Relaxed structures: Cmmm BiTi8O7(010) on Pnnm FeAs2(010)

2 cells of BiTi8O7(010) on 3 of FeAs2(010), with [001] along [001]; the film is strained by +0.8% and −4.9% in the plane and +1.4% along its normal. The learned potential PET-MAD placed the film on the substrate, for up to three pairs of terminations. DFT then relaxed up to 6 Å on each side of the interface, with the rest of the substrate held and the rest of the film rigid, and the same atoms of each slab alone.

The interface (48 As, 4 Bi, 24 Fe, 28 O and 32 Ti atoms), relaxed in r2SCAN+rVV10:
136
Lattice="2.8636 0 0 0 15.7233 0 0 0 53.76" pbc="T T F"
As 0.003 4.291 7.115
As 0.003 9.532 7.115
As 0.003 14.773 7.115
Fe 1.431 2.688 8.073
Fe 1.431 7.929 8.073
Fe 1.431 13.17 8.073
As 0.005 0.962 8.757
As 0.005 6.203 8.757
As 0.005 11.444 8.757
As 1.433 3.563 10.145
As 1.433 8.804 10.145
As 1.433 14.045 10.145
Fe 0.003 0.005 10.933
Fe 0.003 5.246 10.933
Fe 0.003 10.487 10.933
As 1.434 1.667 11.75
As 1.434 6.908 11.75
As 1.434 12.149 11.75
As 0 4.306 13.07
As 0 9.547 13.07
As 0 14.788 13.07
Fe 1.432 2.621 13.888
Fe 1.432 7.862 13.888
Fe 1.432 13.103 13.888
As 0 0.935 14.706
As 0 6.177 14.706
As 0 11.418 14.706
As 1.432 3.556 16.046
As 1.432 8.797 16.046
As 1.432 14.038 16.046
Fe 0 0 16.864
Fe 0 5.241 16.864
Fe 0 10.482 16.864
As 1.432 1.685 17.682
As 1.432 6.926 17.682
As 1.432 12.167 17.682
As 0 4.306 19.022
As 0 9.547 19.022
As 0 14.788 19.022
Fe 1.432 2.621 19.84
Fe 1.432 7.862 19.84
Fe 1.432 13.103 19.84
As 0 0.935 20.658
As 0 6.177 20.658
As 0 11.418 20.658
As 1.432 3.556 21.998
As 1.432 8.797 21.998
As 1.432 14.038 21.998
Fe 0 0 22.816
Fe 0 5.241 22.816
Fe 0 10.482 22.816
As 1.432 1.685 23.634
As 1.432 6.926 23.634
As 1.432 12.167 23.634
As 0.001 14.765 24.931
As 0 4.316 24.993
As 0.001 9.519 24.965
Fe 1.433 13.086 25.749
Fe 1.432 2.636 25.823
Fe 1.433 7.857 25.82
As 0 0.942 26.537
As 0.002 6.172 26.645
As 0.001 11.409 26.557
As 1.433 14.051 27.835
As 1.435 3.621 28.027
As 1.434 8.867 27.965
Fe 0.001 15.702 28.56
Fe 0.002 10.578 28.703
Fe 0.004 5.271 28.813
As 1.433 1.481 29.472
As 1.434 12.256 29.466
As 1.435 6.962 29.586
Bi 0.002 10.435 31.675
Ti 1.434 0.255 31.833
O 0.003 14.542 31.79
Ti 1.434 5.282 31.87
Ti 1.434 13.148 31.929
Bi 0.003 2.821 31.988
Ti 1.433 7.966 32.029
O 0.002 6.615 32.175
O 1.436 0.154 33.886
O 1.436 13.093 33.914
O 1.435 5.227 33.962
O 1.435 8.008 34.017
Ti 0.004 1.235 34.814
Ti 0.004 4.14 34.837
Ti 0.004 12.011 34.841
O 1.435 2.683 34.947
Ti 0.004 9.116 34.86
O 1.436 10.567 34.899
Ti 1.436 14.498 35.326
Ti 1.436 6.605 35.358
Ti 1.435 2.69 36.938
Ti 1.435 10.551 36.938
O 1.436 6.623 37.349
O 1.436 14.485 37.349
Ti 0.004 0.236 37.464
Ti 0.005 5.148 37.461
Ti 0.004 8.098 37.464
Ti 0.005 13.01 37.461
O 1.437 1.306 38.379
O 1.434 4.076 38.374
O 1.437 9.168 38.379
O 1.434 11.938 38.374
Ti 1.438 1.311 40.396
O 0.004 2.693 40.39
Ti 1.432 4.075 40.388
Bi 0.004 6.624 40.39
Ti 1.438 9.173 40.396
O 0.004 10.555 40.39
Ti 1.432 11.936 40.388
Bi 0.004 14.485 40.39
O 1.44 1.293 42.401
O 1.439 4.101 42.398
O 1.44 9.155 42.401
O 1.439 11.962 42.398
Ti 0.008 0.22 43.336
Ti 0.007 5.175 43.332
Ti 0.008 8.081 43.336
Ti 0.007 13.037 43.332
O 1.439 6.629 43.448
O 1.439 14.491 43.448
Ti 1.437 2.698 43.784
Ti 1.437 10.56 43.784
Ti 1.437 6.629 45.496
Ti 1.437 14.491 45.496
O 1.438 2.697 45.808
O 1.438 10.559 45.808
Ti 0.007 1.202 45.878
Ti 0.009 4.192 45.876
Ti 0.007 9.063 45.878
Ti 0.009 12.054 45.876
O 1.437 0.242 46.733
O 1.438 5.149 46.73
O 1.437 8.104 46.733
O 1.438 13.011 46.73

The strained slab of Cmmm BiTi8O7(010) alone (4 Bi, 28 O and 32 Ti atoms), relaxed in r2SCAN+rVV10:
64
Lattice="2.8636 0 0 0 15.7233 0 0 0 28.8" pbc="T T F"
Bi 0.007 2.695 7.026
Bi 0.007 10.556 7.026
O 0.007 6.625 7.083
O 0.007 14.487 7.083
Ti 1.439 0.224 7.385
Ti 1.438 5.165 7.386
Ti 1.439 8.086 7.385
Ti 1.438 13.027 7.386
O 1.439 0.099 9.303
O 1.439 5.293 9.303
O 1.439 7.96 9.303
O 1.439 13.155 9.303
Ti 0.007 1.24 10.164
O 1.439 2.696 10.237
Ti 0.007 4.152 10.164
Ti 0.007 9.102 10.164
O 1.439 10.557 10.237
Ti 0.007 12.014 10.164
Ti 1.439 6.627 10.726
Ti 1.439 14.489 10.726
Ti 1.439 2.694 12.292
Ti 1.439 10.556 12.292
O 1.439 6.628 12.702
O 1.439 14.489 12.702
Ti 0.007 0.24 12.818
Ti 0.008 5.153 12.814
Ti 0.007 8.102 12.818
Ti 0.008 13.014 12.814
O 1.44 1.311 13.732
O 1.437 4.081 13.727
O 1.44 9.172 13.732
O 1.437 11.943 13.727
Ti 1.441 1.316 15.75
O 0.007 2.698 15.743
Ti 1.435 4.079 15.741
Bi 0.007 6.628 15.744
Ti 1.441 9.177 15.75
O 0.007 10.56 15.743
Ti 1.435 11.941 15.741
Bi 0.007 14.49 15.744
O 1.443 1.298 17.754
O 1.442 4.105 17.751
O 1.443 9.16 17.754
O 1.442 11.967 17.751
Ti 0.012 0.224 18.69
Ti 0.011 5.18 18.685
Ti 0.012 8.086 18.69
Ti 0.011 13.041 18.685
O 1.442 6.634 18.801
O 1.442 14.495 18.801
Ti 1.44 2.703 19.137
Ti 1.44 10.564 19.137
Ti 1.441 6.634 20.85
Ti 1.441 14.495 20.85
Ti 0.01 1.206 21.232
O 1.441 2.702 21.161
Ti 0.012 4.197 21.229
Ti 0.01 9.068 21.232
O 1.441 10.563 21.161
Ti 0.012 12.059 21.229
O 1.44 0.246 22.086
O 1.442 5.154 22.084
O 1.44 8.108 22.086
O 1.442 13.015 22.084

The interface (48 As, 4 Bi, 24 Fe, 28 O and 32 Ti atoms), relaxed in r2SCAN+rVV10:
136
Lattice="2.8636 0 0 0 15.7233 0 0 0 53.76" pbc="T T F"
As 0.003 4.291 6.973
As 0.003 9.532 6.973
As 0.003 14.773 6.973
Fe 1.431 2.688 7.932
Fe 1.431 7.929 7.932
Fe 1.431 13.17 7.932
As 0.005 0.962 8.616
As 0.005 6.203 8.616
As 0.005 11.444 8.616
As 1.433 3.563 10.003
As 1.433 8.804 10.003
As 1.433 14.045 10.003
Fe 0.003 0.005 10.792
Fe 0.003 5.246 10.792
Fe 0.003 10.487 10.792
As 1.434 1.667 11.609
As 1.434 6.908 11.609
As 1.434 12.149 11.609
As 0 4.306 12.929
As 0 9.547 12.929
As 0 14.788 12.929
Fe 1.432 2.621 13.747
Fe 1.432 7.862 13.747
Fe 1.432 13.103 13.747
As 0 0.935 14.565
As 0 6.177 14.565
As 0 11.418 14.565
As 1.432 3.556 15.905
As 1.432 8.797 15.905
As 1.432 14.038 15.905
Fe 0 0 16.723
Fe 0 5.241 16.723
Fe 0 10.482 16.723
As 1.432 1.685 17.541
As 1.432 6.926 17.541
As 1.432 12.167 17.541
As 0 4.306 18.881
As 0 9.547 18.881
As 0 14.788 18.881
Fe 1.432 2.621 19.699
Fe 1.432 7.862 19.699
Fe 1.432 13.103 19.699
As 0 0.935 20.517
As 0 6.177 20.517
As 0 11.418 20.517
As 1.432 3.556 21.857
As 1.432 8.797 21.857
As 1.432 14.038 21.857
Fe 0 0 22.675
Fe 0 5.241 22.675
Fe 0 10.482 22.675
As 1.432 1.685 23.493
As 1.432 6.926 23.493
As 1.432 12.167 23.493
As 2.863 4.294 24.845
As 0 9.528 24.816
As 2.863 14.774 24.813
Fe 1.431 13.095 25.633
Fe 1.431 2.627 25.692
Fe 1.432 7.861 25.657
As 2.863 0.938 26.437
As 2.863 11.421 26.419
As 0 6.179 26.453
As 1.431 8.848 27.806
As 1.431 14.018 27.784
As 1.432 3.58 27.909
Fe 2.862 0.001 28.485
Fe 2.863 10.572 28.513
Fe 0 5.346 28.575
As 1.432 7.033 29.437
As 1.431 12.192 29.414
As 1.431 1.532 29.474
O 2.863 10.632 31.334
O 2.862 13.916 31.368
O 2.862 3.12 31.517
O 2.863 5.737 31.522
Ti 1.431 2.053 32.226
Ti 1.431 9.728 32.243
Ti 1.431 14.835 32.237
O 2.862 0.58 32.339
Ti 1.431 6.815 32.26
O 2.863 8.277 32.346
Ti 2.862 12.281 32.419
Ti 2.862 4.425 32.875
Ti 2.862 0.517 34.358
Ti 2.862 8.342 34.367
O 2.862 12.293 34.512
Ti 1.431 10.852 34.733
Ti 1.431 13.736 34.731
Ti 1.431 2.98 34.939
O 2.862 4.428 34.879
Ti 1.431 5.875 34.95
O 2.862 9.795 35.743
O 2.863 14.788 35.74
O 2.862 1.829 35.805
O 2.863 7.029 35.813
O 1.431 0.5 37.782
Ti 2.859 1.882 37.78
Bi 1.431 4.431 37.783
Ti 0.002 6.98 37.789
O 1.431 8.362 37.782
Ti 2.859 9.744 37.78
Bi 1.431 12.292 37.783
Ti 0.002 14.842 37.789
O 2.862 1.884 39.799
O 2.863 6.975 39.802
O 2.862 9.746 39.799
O 2.863 14.837 39.802
Ti 1.431 2.959 40.709
Ti 1.431 5.901 40.716
Ti 1.431 10.821 40.709
Ti 1.431 13.763 40.716
O 2.863 4.43 40.826
O 2.863 12.292 40.826
Ti 2.863 0.501 41.236
Ti 2.863 8.363 41.236
Ti 2.863 4.424 42.827
Ti 2.863 12.286 42.827
O 2.862 0.497 43.244
O 2.862 8.358 43.244
Ti 1.432 1.952 43.332
Ti 1.432 6.901 43.327
Ti 1.432 9.813 43.332
Ti 1.432 14.762 43.327
O 0.001 3.036 44.262
O 2.862 5.818 44.257
O 0.001 10.897 44.262
O 2.862 13.68 44.257
Ti 2.858 5.836 46.146
Ti 2.858 13.698 46.146
Ti 2.862 2.995 46.152
Ti 2.862 10.856 46.152
O 1.428 4.418 46.469
O 1.428 12.28 46.469
Bi 1.432 0.485 46.813
Bi 1.432 8.347 46.813

The strained slab of Cmmm BiTi8O7(010) alone (4 Bi, 28 O and 32 Ti atoms), relaxed in r2SCAN+rVV10:
64
Lattice="2.8636 0 0 0 15.7233 0 0 0 28.8" pbc="T T F"
O 2.861 3.023 6.74
O 2.861 5.901 6.74
O 2.861 10.885 6.74
O 2.861 13.763 6.74
O 2.861 0.531 7.526
O 2.861 8.393 7.526
Ti 1.429 2.013 7.561
Ti 1.43 6.911 7.561
Ti 1.429 9.874 7.561
Ti 1.43 14.773 7.561
Ti 2.861 4.462 7.99
Ti 2.861 12.324 7.99
Ti 2.861 0.53 9.604
Ti 2.861 8.392 9.604
O 2.861 4.462 10.019
O 2.861 12.324 10.019
Ti 1.429 3.01 10.145
Ti 1.429 5.915 10.146
Ti 1.429 10.871 10.145
Ti 1.429 13.777 10.146
O 2.86 1.895 11.04
O 2.861 7.028 11.043
O 2.86 9.757 11.04
O 2.861 14.889 11.043
O 1.427 0.533 13.056
Ti 2.856 1.915 13.054
Bi 1.427 4.463 13.057
Ti 2.862 7.012 13.062
O 1.427 8.395 13.056
Ti 2.856 9.776 13.054
Bi 1.427 12.325 13.057
Ti 2.862 14.874 13.062
O 2.858 1.917 15.072
O 2.86 7.008 15.075
O 2.858 9.779 15.072
O 2.86 14.87 15.075
Ti 1.427 2.992 15.982
Ti 1.427 5.934 15.99
Ti 1.427 10.854 15.982
Ti 1.427 13.795 15.99
O 2.86 4.463 16.099
O 2.86 12.325 16.099
Ti 2.859 0.534 16.51
Ti 2.859 8.395 16.51
Ti 2.859 4.457 18.1
Ti 2.859 12.319 18.1
O 2.858 0.529 18.518
O 2.858 8.391 18.518
Ti 1.428 1.984 18.606
Ti 1.428 6.933 18.601
Ti 1.428 9.846 18.606
Ti 1.428 14.795 18.601
O 2.861 3.068 19.535
O 2.859 5.851 19.531
O 2.861 10.93 19.535
O 2.859 13.712 19.531
Ti 2.858 3.027 21.425
Ti 2.854 5.869 21.419
Ti 2.858 10.889 21.425
Ti 2.854 13.731 21.419
O 1.425 4.451 21.743
O 1.425 12.312 21.743
Bi 1.429 0.518 22.087
Bi 1.429 8.379 22.087
